Relaxed structures from a DFT study of Sn on Ga's site at the antiphase boundary on (110) in GaAs (F-43m); after sliding sideways from the ideal structure

They can include metastable forms, forms that only their symmetry keeps from distorting, and reference structures, such as a clean host or a free molecule. Many lattices were held, and may come from another functional. Learned potentials proposed many of the starting structures, and made any amorphous part.

A periodic cell with the fault and a point defect at one site (108 As, 107 Ga and 1 Sn atoms, charge +1), relaxed in r2SCAN:
216
Lattice="0 11.3437 0 -12.0318 0 0 0 0 36.1827" pbc="T T T"
Ga -10.026 3.006 0.935
Ga -6.016 2.996 0.939
Ga -2.007 3.006 0.935
As -8.018 4.415 0.933
As -4.015 4.415 0.933
As 0 4.419 0.934
Ga -10.023 8.675 0.939
Ga -6.016 8.675 0.941
Ga -2.01 8.675 0.939
As -8.021 10.092 0.936
As -4.012 10.092 0.936
As 0 10.089 0.923
Ga -8.016 0.16 2.929
Ga -4.016 0.16 2.929
Ga 0 0.189 2.89
Ga -8.011 5.833 2.922
Ga -4.022 5.833 2.922
Ga 0 5.839 2.923
As -10.02 1.583 2.958
As -6.016 1.581 2.963
As -2.013 1.583 2.958
As -10.019 7.243 2.951
As -2.014 7.243 2.951
As -6.016 7.259 2.961
As 0 10.026 4.836
Ga -10.021 3.057 4.921
Ga -2.011 3.057 4.921
As -8.009 4.445 4.939
As -4.022 4.445 4.939
As 0 4.448 4.94
As -8.017 10.106 4.942
As -4.015 10.106 4.942
Ga -6.016 3.016 4.958
Ga -9.987 8.655 4.957
Ga -6.016 8.683 4.967
Ga -2.045 8.655 4.957
As -6.016 1.511 6.943
As -9.923 1.579 6.94
As -2.109 1.579 6.94
As -10.026 7.161 6.941
As -6.016 7.172 6.943
As -2.006 7.161 6.941
Ga 0 5.708 7.05
Ga -7.984 0.017 7.052
Ga -4.047 0.017 7.052
Sn 0 0.02 7.065
Ga -8.014 5.708 7.05
Ga -4.018 5.708 7.05
Ga -8.007 4.227 8.958
Ga -4.024 4.227 8.958
Ga 0 4.224 8.952
Ga -8.008 9.889 8.961
Ga -4.023 9.889 8.961
As -10.019 2.776 9.079
As -6.016 2.753 9.058
As -2.013 2.775 9.078
As -9.99 8.393 9.062
As -6.016 8.418 9.055
As -2.042 8.393 9.062
Ga 0 9.751 9.121
Ga -10.008 1.234 11.038
Ga -6.015 1.238 11.033
Ga -2.023 1.234 11.038
Ga -6.016 6.911 11.04
As -8.011 5.491 11.061
As -4.02 5.491 11.061
As 0 5.49 11.055
Ga -10.019 6.887 11.052
Ga -2.012 6.887 11.052
As -8.015 11.162 11.056
As -4.016 11.162 11.056
As 0 11.182 11.087
As -10.025 2.672 13.032
As -6.015 2.668 13.033
As -2.006 2.672 13.032
As -10.024 8.344 13.033
As -6.015 8.346 13.034
As -2.007 8.344 13.032
Ga -8.017 4.086 13.066
Ga -4.014 4.086 13.066
Ga 0 4.086 13.062
Ga -8.019 9.761 13.067
Ga -4.012 9.761 13.067
Ga 0 9.754 13.084
Ga -6.015 6.922 15.05
Ga -6.015 1.249 15.051
Ga -10.025 1.251 15.051
Ga -2.006 1.251 15.051
As -8.02 5.506 15.055
As -4.01 5.506 15.055
As 0 5.506 15.053
Ga -10.026 6.921 15.051
Ga -2.005 6.921 15.051
As -8.021 11.178 15.056
As -4.01 11.178 15.056
As 0 11.181 15.064
As -10.026 2.671 17.053
As -6.016 2.67 17.053
As -2.005 2.671 17.053
Ga -8.02 4.087 17.058
Ga -4.011 4.087 17.058
Ga 0 4.087 17.056
As -10.026 8.341 17.053
As -6.016 8.341 17.053
As -2.005 8.341 17.054
Ga -8.021 9.757 17.058
Ga -4.01 9.757 17.058
Ga 0 9.757 17.062
As 0 5.507 19.049
As -8.021 11.179 19.049
As -4.011 11.179 19.049
Ga -10.026 1.25 19.066
Ga -6.016 1.251 19.066
Ga -2.005 1.25 19.066
As -8.021 5.507 19.05
As -4.011 5.507 19.05
Ga -10.027 6.922 19.067
Ga -6.016 6.923 19.067
Ga -2.005 6.922 19.067
As 0 11.179 19.052
Ga -8.021 4.088 21.049
Ga -4.011 4.088 21.049
Ga 0 4.087 21.048
Ga -8.022 9.76 21.048
Ga -4.011 9.76 21.049
Ga 0 9.759 21.05
As -10.027 2.673 21.072
As -6.016 2.673 21.073
As -2.006 2.673 21.072
As -10.027 8.344 21.073
As -6.016 8.345 21.073
As -2.006 8.344 21.073
As -8.022 5.495 23.046
As -4.011 5.495 23.046
As -0.001 5.495 23.045
As -8.022 11.167 23.046
As -4.011 11.167 23.046
As -0.001 11.167 23.046
Ga -10.027 1.232 23.073
Ga -6.016 1.232 23.073
Ga -2.006 1.232 23.073
Ga -10.027 6.904 23.073
Ga -6.016 6.904 23.073
Ga -2.006 6.904 23.073
As -10.027 2.757 25.035
As -6.017 2.757 25.035
As -2.006 2.757 25.035
As -10.027 8.429 25.035
As -6.017 8.429 25.035
As -2.006 8.429 25.035
Ga -8.022 4.211 25.142
Ga -4.012 4.211 25.142
Ga -0.001 4.21 25.142
Ga -8.022 9.883 25.142
Ga -4.011 9.883 25.142
Ga -0.001 9.882 25.142
Ga -8.022 0.044 27.03
Ga -4.011 0.044 27.029
Ga -0.001 0.045 27.028
Ga -8.022 5.716 27.029
Ga -4.012 5.716 27.029
Ga -0.001 5.716 27.028
As -10.027 1.498 27.137
As -6.017 1.498 27.137
As -2.006 1.498 27.137
As -10.027 7.17 27.137
As -6.017 7.17 27.137
As -2.006 7.17 27.137
Ga -10.027 3.023 29.098
Ga -6.017 3.023 29.099
Ga -2.006 3.023 29.098
As -8.022 4.432 29.126
As -4.012 4.432 29.126
As -0.001 4.432 29.126
Ga -10.027 8.695 29.099
Ga -6.017 8.695 29.099
Ga -2.006 8.695 29.099
As -8.022 10.104 29.127
As -4.011 10.104 29.127
As -0.001 10.104 29.125
Ga -8.022 0.166 31.124
Ga -4.011 0.166 31.123
Ga -0.001 0.167 31.12
As -10.027 1.582 31.1
As -6.017 1.582 31.1
As -2.006 1.582 31.1
Ga -8.022 5.838 31.123
Ga -4.011 5.838 31.123
Ga -0.001 5.839 31.122
As -10.027 7.253 31.099
As -6.017 7.254 31.1
As -2.006 7.253 31.099
Ga -10.027 3.005 33.105
Ga -6.016 3.003 33.106
Ga -2.006 3.005 33.104
As -8.021 4.419 33.123
As -4.012 4.419 33.122
As -0.001 4.42 33.122
Ga -10.027 8.675 33.105
Ga -6.016 8.675 33.106
Ga -2.006 8.675 33.105
As -8.022 10.09 33.123
As -4.011 10.09 33.123
As -0.001 10.09 33.118
Ga -8.022 0.166 35.114
Ga -4.011 0.166 35.114
Ga 0 0.169 35.105
As -10.026 1.584 35.118
As -6.016 1.581 35.118
As -2.006 1.584 35.118
Ga -8.021 5.838 35.114
Ga -4.012 5.838 35.114
Ga -0.001 5.841 35.114
As -10.026 7.256 35.12
As -6.016 7.256 35.121
As -2.007 7.256 35.12

A periodic cell with the fault and a point defect at one site (108 As, 107 Ga and 1 Sn atoms, charge +1), relaxed in r2SCAN:
216
Lattice="0 11.3437 0 -12.0318 0 0 0 0 36.1827" pbc="T T T"
Ga -10.027 3.021 0.893
Ga -6.011 2.994 0.941
Ga -2.011 2.995 0.941
As -8.014 4.417 0.931
As -4.011 4.415 0.937
As -0.007 4.418 0.93
Ga -10.027 8.67 0.94
Ga -6.006 8.666 0.935
Ga -2.017 8.667 0.934
As -8.014 10.077 0.927
As -4.011 10.093 0.933
As -0.008 10.077 0.926
Ga -7.98 0.123 2.932
Ga -4.01 0.148 2.939
Ga -0.041 0.122 2.931
As -10.026 1.503 2.852
Ga -4.01 5.827 2.932
Ga -8.013 5.866 2.896
Ga -0.008 5.866 2.895
As -6.009 1.578 2.963
As -2.011 1.578 2.963
As -10.026 7.262 2.968
As -6.003 7.263 2.964
As -2.017 7.264 2.964
As -0.109 4.515 4.949
Sn -10.026 3.004 4.984
Ga -5.975 2.99 4.975
Ga -2.044 2.99 4.975
As -4.01 4.442 4.953
As -7.91 4.515 4.951
Ga -10.025 8.688 4.98
Ga -6.009 8.684 4.978
Ga -2.011 8.685 4.979
As -8.018 10.096 4.953
As -4.01 10.103 4.953
As -0.001 10.096 4.953
As -6.006 1.5 6.956
As -2.013 1.5 6.956
As -10.025 7.178 6.954
As -6.004 7.18 6.96
As -2.014 7.18 6.96
Ga -4.01 0.029 7.061
As -10.025 1.402 7.07
Ga -8.012 5.74 7.102
Ga -4.009 5.709 7.067
Ga -0.007 5.739 7.101
Ga -7.964 11.341 7.071
Ga -0.054 11.341 7.071
Ga -8.01 4.209 8.97
Ga -4.009 4.214 8.961
Ga -0.009 4.208 8.969
Ga -8.01 9.868 8.981
Ga -4.009 9.891 8.966
Ga -0.008 9.868 8.98
As -10.025 2.765 9.102
As -6.011 2.753 9.064
As -2.008 2.752 9.063
As -10.025 8.428 9.064
As -6.003 8.423 9.072
As -2.015 8.424 9.071
Ga -6.014 1.235 11.041
Ga -2.006 1.234 11.04
Ga -10.027 6.905 11.037
Ga -6.011 6.901 11.042
Ga -2.009 6.901 11.041
Ga -10.026 1.227 11.064
As -8.02 5.496 11.059
As -4.01 5.488 11.058
As 0 5.496 11.057
As -8.019 11.168 11.06
As -4.01 11.17 11.059
As -0.001 11.167 11.059
As -10.027 2.678 13.043
As -6.017 2.675 13.033
As -2.005 2.674 13.032
As -10.027 8.346 13.029
As -6.015 8.346 13.031
As -2.007 8.345 13.03
Ga -8.02 4.092 13.065
Ga -4.011 4.088 13.065
Ga -0.002 4.091 13.064
Ga -8.02 9.76 13.065
Ga -4.011 9.763 13.063
Ga -0.002 9.76 13.064
Ga -6.017 1.252 15.048
Ga -2.005 1.253 15.048
Ga -10.027 6.926 15.047
Ga -6.016 6.925 15.048
Ga -2.007 6.926 15.048
Ga -10.027 1.252 15.055
As -8.022 5.511 15.055
As -4.011 5.509 15.054
As -0.001 5.511 15.054
As -8.022 11.18 15.055
As -4.011 11.182 15.054
As -0.001 11.18 15.054
As -10.028 2.674 17.055
As -6.017 2.673 17.051
As -2.006 2.674 17.051
Ga -8.022 4.09 17.055
Ga -4.012 4.09 17.055
Ga -0.001 4.09 17.054
As -10.027 8.345 17.051
As -6.016 8.345 17.051
As -2.007 8.346 17.051
Ga -8.022 9.761 17.056
Ga -4.012 9.762 17.055
Ga -0.001 9.761 17.055
As -8.022 5.511 19.048
As -4.012 5.511 19.047
As -0.002 5.511 19.047
As -8.022 11.183 19.048
As -4.012 11.184 19.047
As -0.001 11.182 19.047
Ga -10.028 1.253 19.065
Ga -6.017 1.255 19.063
Ga -2.006 1.254 19.063
Ga -10.028 6.926 19.062
Ga -6.017 6.926 19.063
Ga -2.007 6.926 19.063
Ga -8.023 4.092 21.045
Ga -4.012 4.092 21.044
Ga -0.002 4.091 21.045
Ga -8.023 9.763 21.045
Ga -4.012 9.764 21.044
Ga -0.002 9.763 21.045
As -10.028 2.677 21.071
As -6.017 2.677 21.071
As -2.007 2.676 21.07
As -10.028 8.348 21.07
As -6.017 8.348 21.071
As -2.007 8.348 21.07
As -8.023 5.498 23.043
As -4.012 5.498 23.043
As -0.002 5.498 23.043
As -8.023 11.169 23.043
As -4.012 11.17 23.043
As -0.002 11.17 23.043
Ga -10.028 1.235 23.068
Ga -6.018 1.234 23.068
Ga -2.007 1.235 23.068
Ga -10.028 6.907 23.068
Ga -6.017 6.906 23.069
Ga -2.007 6.907 23.068
As -10.028 2.759 25.031
As -6.018 2.759 25.032
As -2.007 2.759 25.033
As -10.028 8.431 25.033
As -6.017 8.43 25.032
As -2.007 8.431 25.032
Ga -8.023 4.213 25.138
Ga -4.013 4.212 25.138
Ga -0.002 4.212 25.137
Ga -8.022 9.884 25.138
Ga -4.013 9.885 25.138
Ga -0.002 9.884 25.137
Ga -8.023 0.045 27.025
Ga -4.013 0.045 27.025
Ga -0.002 0.045 27.025
Ga -8.023 5.717 27.025
Ga -4.012 5.716 27.025
Ga -0.002 5.717 27.024
As -10.028 1.498 27.131
As -6.018 1.499 27.133
As -2.007 1.499 27.133
As -10.028 7.17 27.134
As -6.017 7.17 27.133
As -2.007 7.17 27.133
Ga -10.028 3.023 29.09
Ga -6.018 3.022 29.094
Ga -2.007 3.022 29.094
As -8.023 4.431 29.122
As -4.012 4.43 29.122
As -0.002 4.431 29.122
Ga -10.028 8.694 29.095
Ga -6.017 8.693 29.094
Ga -2.008 8.694 29.094
As -8.023 10.102 29.122
As -4.012 10.103 29.123
As -0.002 10.102 29.122
Ga -8.022 0.163 31.118
Ga -4.012 0.164 31.119
Ga -0.002 0.163 31.118
As -10.028 1.578 31.089
As -6.018 1.579 31.096
As -2.007 1.579 31.096
Ga -8.023 5.837 31.117
Ga -4.012 5.835 31.118
Ga -0.002 5.838 31.117
As -10.028 7.253 31.098
As -6.017 7.252 31.096
As -2.008 7.252 31.096
Ga -10.028 3.003 33.088
Ga -6.018 3 33.1
Ga -2.006 3.001 33.1
As -8.022 4.416 33.117
As -4.012 4.413 33.118
As -0.001 4.417 33.117
Ga -10.028 8.674 33.103
Ga -6.016 8.672 33.102
Ga -2.008 8.672 33.101
As -8.021 10.087 33.12
As -4.012 10.089 33.12
As -0.003 10.088 33.12
Ga -8.018 0.163 35.111
Ga -4.012 0.165 35.111
Ga -0.005 0.164 35.11
As -10.027 1.577 35.099
As -6.017 1.582 35.118
As -2.007 1.583 35.118
Ga -8.021 5.838 35.106
Ga -4.012 5.829 35.11
Ga -0.003 5.84 35.106
As -6.013 7.249 35.115
As -2.011 7.25 35.115
As -10.027 7.253 35.119

A periodic cell with the fault and a point defect at one site (108 As, 107 Ga and 1 Sn atoms, charge +1), relaxed in r2SCAN:
216
Lattice="0 11.3437 0 -12.0318 0 0 0 0 36.1827" pbc="T T T"
As 0 10.001 0.825
Ga -10.017 3.028 0.911
Ga -6.016 2.988 0.946
Ga -2.015 3.027 0.911
As -8.008 4.425 0.937
As -4.024 4.425 0.938
As 0 4.422 0.942
Ga -9.983 8.626 0.944
Ga -2.048 8.626 0.944
As -8.015 10.083 0.936
As -4.016 10.083 0.936
Ga -6.016 8.653 0.952
Ga -7.981 0.126 2.948
Ga -4.05 0.126 2.948
Sn 0.001 0.15 2.949
Ga -8.014 5.824 2.949
Ga -4.018 5.824 2.949
Ga 0 5.827 2.949
As -6.016 1.584 2.977
As -9.914 1.659 2.977
As -2.116 1.659 2.977
As -10.024 7.24 2.975
As -6.016 7.25 2.977
As -2.008 7.24 2.975
Ga -10.018 3.049 5.032
Ga -6.016 3.01 4.994
Ga -2.014 3.049 5.032
As -8.009 4.44 4.965
As -4.023 4.44 4.965
As 0 4.437 4.961
Ga -9.983 8.646 4.996
Ga -2.05 8.646 4.996
Ga -6.016 8.677 4.988
As -8.016 10.1 4.967
As -4.016 10.1 4.967
As 0 10.016 5.079
As -10.019 1.5 6.965
As -6.016 1.497 6.958
As -2.014 1.5 6.965
As -10.02 7.154 6.97
As -6.016 7.174 6.962
As -2.012 7.154 6.97
Ga -8.015 0.037 7.074
Ga -4.017 0.037 7.074
Ga 0 0.068 7.122
Ga -8.008 5.707 7.078
Ga -4.024 5.708 7.078
Ga 0 5.708 7.074
Ga -8.016 4.208 8.967
Ga -4.016 4.208 8.967
Ga 0 4.209 8.966
Ga -8.02 9.883 8.966
Ga -4.012 9.883 8.966
Ga 0 9.874 8.983
As -6.016 2.749 9.066
As -10.025 2.758 9.069
As -2.007 2.758 9.069
As -10.023 8.427 9.064
As -6.016 8.43 9.066
As -2.009 8.427 9.064
Ga -10.026 1.233 11.039
Ga -6.016 1.231 11.037
Ga -2.006 1.233 11.039
Ga -10.026 6.905 11.037
Ga -6.016 6.906 11.036
Ga -2.006 6.905 11.037
As -8.021 5.497 11.055
As -4.011 5.497 11.055
As 0 5.497 11.054
As -8.022 11.167 11.056
As -4.01 11.167 11.056
As 0 11.169 11.065
As -10.027 2.677 13.029
As -6.016 2.676 13.027
As -2.005 2.677 13.029
As -10.026 8.347 13.029
As -6.016 8.348 13.028
As -2.006 8.347 13.029
Ga -8.021 4.092 13.06
Ga -4.011 4.092 13.06
Ga 0 4.092 13.059
Ga -8.022 9.762 13.06
Ga -4.011 9.762 13.06
Ga 0 9.761 13.066
Ga -10.026 1.255 15.044
Ga -6.016 1.254 15.042
Ga -2.006 1.255 15.044
Ga -10.027 6.926 15.044
Ga -6.016 6.926 15.043
Ga -2.006 6.926 15.044
As -8.021 5.511 15.051
As -4.011 5.511 15.051
As 0 5.511 15.051
As -8.022 11.183 15.051
As -4.01 11.183 15.051
As 0 11.184 15.054
As -10.026 2.675 17.048
As -6.016 2.675 17.047
As -2.006 2.675 17.048
As -10.027 8.347 17.048
As -6.016 8.347 17.047
As -2.006 8.347 17.048
Ga -8.021 4.091 17.051
Ga -4.011 4.091 17.051
Ga 0 4.091 17.05
Ga -8.021 9.763 17.05
Ga -4.011 9.763 17.051
Ga 0 9.763 17.052
As -8.021 5.513 19.044
As -4.011 5.513 19.044
As 0 5.512 19.044
As -8.021 11.184 19.044
As -4.011 11.184 19.044
As 0 11.184 19.044
Ga -10.027 1.255 19.058
Ga -6.016 1.256 19.057
Ga -2.006 1.255 19.058
Ga -10.027 6.927 19.058
Ga -6.016 6.928 19.057
Ga -2.006 6.927 19.058
Ga -8.021 4.093 21.04
Ga -4.011 4.093 21.04
Ga 0 4.093 21.04
Ga -8.021 9.765 21.04
Ga -4.011 9.765 21.04
Ga 0 9.765 21.04
As -10.026 2.678 21.066
As -6.016 2.677 21.066
As -2.006 2.678 21.066
As -10.027 8.35 21.066
As -6.016 8.349 21.066
As -2.005 8.35 21.066
As -8.021 5.499 23.039
As -4.011 5.499 23.039
As 0 5.5 23.039
As -8.021 11.171 23.039
As -4.01 11.171 23.039
As 0 11.172 23.038
Ga -10.026 1.236 23.063
Ga -6.016 1.235 23.063
Ga -2.006 1.236 23.063
Ga -10.026 6.908 23.063
Ga -6.016 6.908 23.063
Ga -2.006 6.908 23.063
As -10.026 2.76 25.028
As -6.016 2.759 25.028
As -2.006 2.76 25.029
As -10.026 8.432 25.029
As -6.016 8.432 25.028
As -2.006 8.432 25.029
Ga -8.021 4.213 25.133
Ga -4.011 4.213 25.133
Ga 0 4.213 25.132
Ga -8.021 9.886 25.133
Ga -4.011 9.886 25.133
Ga 0 9.885 25.131
Ga -8.021 0.046 27.021
Ga -4.011 0.046 27.021
Ga 0 0.046 27.017
Ga -8.02 5.718 27.02
Ga -4.011 5.718 27.02
Ga 0 5.717 27.02
As -10.026 1.5 27.13
As -6.016 1.5 27.13
As -2.005 1.5 27.13
As -10.026 7.17 27.129
As -6.016 7.172 27.13
As -2.005 7.17 27.129
Ga -10.026 3.023 29.089
Ga -6.016 3.022 29.09
Ga -2.006 3.023 29.089
As -8.02 4.432 29.119
As -4.011 4.432 29.119
As 0 4.432 29.12
Ga -10.026 8.693 29.089
Ga -6.016 8.694 29.09
Ga -2.006 8.693 29.089
As -8.021 10.102 29.119
As -4.01 10.102 29.119
As 0 10.101 29.114
Ga -8.021 0.163 31.114
Ga -4.01 0.163 31.114
Ga 0 0.165 31.104
As -10.026 1.579 31.091
As -6.016 1.577 31.092
As -2.005 1.58 31.092
Ga -8.019 5.835 31.115
Ga -4.012 5.835 31.115
Ga 0 5.835 31.116
As -10.026 7.25 31.093
As -6.016 7.252 31.094
As -2.006 7.25 31.093
Ga -10.025 3.001 33.094
Ga -6.015 2.992 33.098
Ga -2.006 3.001 33.094
As -8.017 4.411 33.115
As -4.014 4.411 33.115
As 0 4.414 33.118
Ga -10.021 8.67 33.098
Ga -6.015 8.671 33.099
Ga -2.01 8.67 33.098
As -8.02 10.088 33.117
As -4.011 10.088 33.117
As 0 10.082 33.102
Ga -8.015 0.156 35.111
Ga -4.016 0.156 35.112
Ga 0 0.185 35.066
As -10.019 1.58 35.114
As -6.016 1.579 35.12
As -2.013 1.58 35.115
Ga -8.01 5.828 35.106
Ga -4.021 5.828 35.106
Ga 0 5.83 35.111
As -10.019 7.239 35.108
As -2.012 7.239 35.108
As -6.016 7.255 35.116

A periodic cell with the fault and a point defect at one site (108 As, 107 Ga and 1 Sn atoms, charge +1), relaxed in r2SCAN:
216
Lattice="0 11.3437 0 -12.0318 0 0 0 0 36.1827" pbc="T T T"
As -4.011 4.422 0.95
As -8.018 10.074 0.95
As -4.01 10.084 0.95
As -0.003 10.075 0.95
Sn -10.026 2.99 0.966
Ga -5.976 2.961 0.963
Ga -2.046 2.962 0.962
As -7.908 4.497 0.951
As -0.113 4.496 0.951
Ga -10.026 8.662 0.962
Ga -6.008 8.659 0.963
Ga -2.012 8.659 0.962
Ga -7.979 0.117 2.967
Ga -4.01 0.144 2.959
Ga -0.044 0.117 2.967
As -6.009 1.574 2.989
As -2.012 1.575 2.989
Ga -4.01 5.823 2.966
Ga -8.012 5.864 3.003
Ga -0.008 5.863 3.003
As -10.026 7.259 2.985
As -6.002 7.261 2.99
As -2.018 7.26 2.99
As -10.027 1.492 3.1
Ga -10.027 3.039 5.045
Ga -6.011 3.012 4.999
Ga -2.011 3.013 5
As -8.014 4.429 4.972
As -4.011 4.428 4.966
As -0.007 4.429 4.972
Ga -10.027 8.688 5.001
Ga -6.005 8.686 5.006
Ga -2.016 8.686 5.006
As -8.015 10.089 4.979
As -4.011 10.106 4.97
As -0.006 10.089 4.98
As -10.027 1.494 6.977
As -6.016 1.498 6.962
As -2.007 1.498 6.962
As -10.027 7.167 6.96
As -6.013 7.166 6.963
As -2.009 7.166 6.963
Ga -8.017 0.042 7.076
Ga -4.011 0.043 7.074
Ga -0.005 0.042 7.076
Ga -8.02 5.716 7.078
Ga -4.011 5.708 7.073
Ga -0.002 5.716 7.078
Ga -8.021 4.212 8.966
Ga -4.011 4.21 8.964
Ga -0.001 4.211 8.966
Ga -8.021 9.882 8.964
Ga -4.011 9.885 8.962
Ga -0.001 9.881 8.964
As -10.027 2.759 9.073
As -6.017 2.758 9.064
As -2.006 2.757 9.064
As -10.027 8.429 9.061
As -6.015 8.429 9.063
As -2.007 8.429 9.063
Ga -10.027 1.234 11.039
Ga -6.017 1.235 11.033
Ga -2.005 1.235 11.034
Ga -10.027 6.908 11.033
Ga -6.016 6.908 11.033
Ga -2.007 6.908 11.034
As -8.022 5.5 11.054
As -4.011 5.498 11.053
As -0.001 5.5 11.053
As -8.022 11.17 11.054
As -4.011 11.17 11.053
As -0.001 11.169 11.053
As -10.027 2.679 13.029
As -6.017 2.678 13.025
As -2.006 2.678 13.025
As -10.027 8.35 13.026
As -6.016 8.35 13.026
As -2.006 8.35 13.026
Ga -8.022 4.094 13.057
Ga -4.011 4.093 13.056
Ga -0.001 4.094 13.057
Ga -8.022 9.765 13.057
Ga -4.011 9.766 13.057
Ga -0.001 9.765 13.057
Ga -10.027 1.257 15.041
Ga -6.017 1.257 15.039
Ga -2.006 1.258 15.039
As -8.022 5.514 15.049
As -4.011 5.514 15.048
As -0.001 5.514 15.049
Ga -10.027 6.929 15.039
Ga -6.016 6.929 15.039
Ga -2.006 6.929 15.04
As -8.022 11.186 15.049
As -4.011 11.186 15.048
As -0.001 11.186 15.049
As -10.027 2.678 17.046
As -6.016 2.678 17.044
As -2.006 2.678 17.045
Ga -8.022 4.094 17.047
Ga -4.011 4.094 17.047
Ga -0.001 4.094 17.047
As -10.027 8.349 17.045
As -6.016 8.35 17.044
As -2.006 8.35 17.045
Ga -8.022 9.765 17.047
Ga -4.011 9.766 17.047
Ga -0.001 9.766 17.047
As -8.021 5.515 19.042
As -4.011 5.515 19.042
As -0.001 5.515 19.042
As -8.021 11.186 19.042
As -4.011 11.187 19.042
As 0 11.186 19.042
Ga -10.027 1.257 19.054
Ga -6.016 1.258 19.053
Ga -2.006 1.258 19.054
Ga -10.027 6.93 19.054
Ga -6.016 6.93 19.053
Ga -2.006 6.93 19.054
Ga -8.021 4.094 21.036
Ga -4.011 4.094 21.036
Ga 0 4.095 21.036
Ga -8.021 9.766 21.036
Ga -4.011 9.766 21.036
Ga -0.001 9.766 21.036
As -10.027 2.68 21.063
As -6.016 2.679 21.064
As -2.006 2.679 21.064
As -10.027 8.351 21.065
As -6.016 8.35 21.064
As -2.006 8.351 21.064
As -8.022 5.499 23.037
As -4.011 5.499 23.037
As -0.001 5.5 23.037
As -8.022 11.171 23.037
As -4.011 11.171 23.037
As -0.001 11.171 23.037
Ga -10.027 1.236 23.057
Ga -6.016 1.236 23.059
Ga -2.006 1.237 23.059
Ga -10.027 6.909 23.06
Ga -6.016 6.907 23.059
Ga -2.006 6.909 23.059
As -10.027 2.76 25.023
As -6.017 2.759 25.026
As -2.006 2.759 25.027
As -10.027 8.431 25.027
As -6.016 8.431 25.026
As -2.006 8.431 25.026
Ga -8.022 4.213 25.129
Ga -4.011 4.213 25.129
Ga 0 4.213 25.129
Ga -8.021 9.884 25.129
Ga -4.011 9.885 25.129
Ga -0.001 9.884 25.129
Ga -8.021 0.043 27.017
Ga -4.011 0.044 27.017
Ga -0.001 0.043 27.017
Ga -8.021 5.717 27.016
Ga -4.011 5.716 27.017
Ga -0.001 5.717 27.016
As -10.027 1.497 27.122
As -6.017 1.498 27.127
As -2.005 1.498 27.127
As -10.027 7.171 27.129
As -6.016 7.171 27.127
As -2.006 7.171 27.128
Ga -10.027 3.022 29.076
Ga -6.017 3.019 29.086
Ga -2.005 3.02 29.086
As -8.022 4.429 29.115
As -4.011 4.426 29.115
As -0.001 4.43 29.116
Ga -10.027 8.693 29.089
Ga -6.015 8.692 29.087
Ga -2.007 8.692 29.087
As -8.021 10.101 29.117
As -4.011 10.102 29.117
As -0.002 10.101 29.118
Ga -8.018 0.16 31.112
Ga -4.011 0.162 31.113
Ga -0.005 0.161 31.113
As -10.027 1.574 31.076
As -6.016 1.578 31.092
As -2.007 1.579 31.092
Ga -8.02 5.835 31.108
Ga -4.011 5.826 31.112
Ga -0.002 5.836 31.109
As -10.027 7.248 31.094
As -6.013 7.246 31.088
As -2.01 7.246 31.089
Ga -10.027 3.019 33.055
Ga -6.011 2.991 33.1
Ga -2.011 2.992 33.1
As -8.014 4.414 33.115
As -4.011 4.412 33.12
As -0.007 4.414 33.115
Ga -10.027 8.666 33.099
Ga -6.006 8.663 33.093
Ga -2.017 8.663 33.093
As -8.015 10.073 33.109
As -4.011 10.09 33.116
As -0.008 10.073 33.11
As -10.026 1.497 35.014
Ga -7.979 0.118 35.116
Ga -4.01 0.145 35.123
Ga -0.042 0.118 35.116
As -6.01 1.575 35.12
As -2.011 1.576 35.12
Ga -4.011 5.824 35.116
Ga -8.012 5.862 35.082
Ga -0.009 5.862 35.082
As -10.026 7.258 35.125
As -6.003 7.261 35.12
As -2.018 7.261 35.12
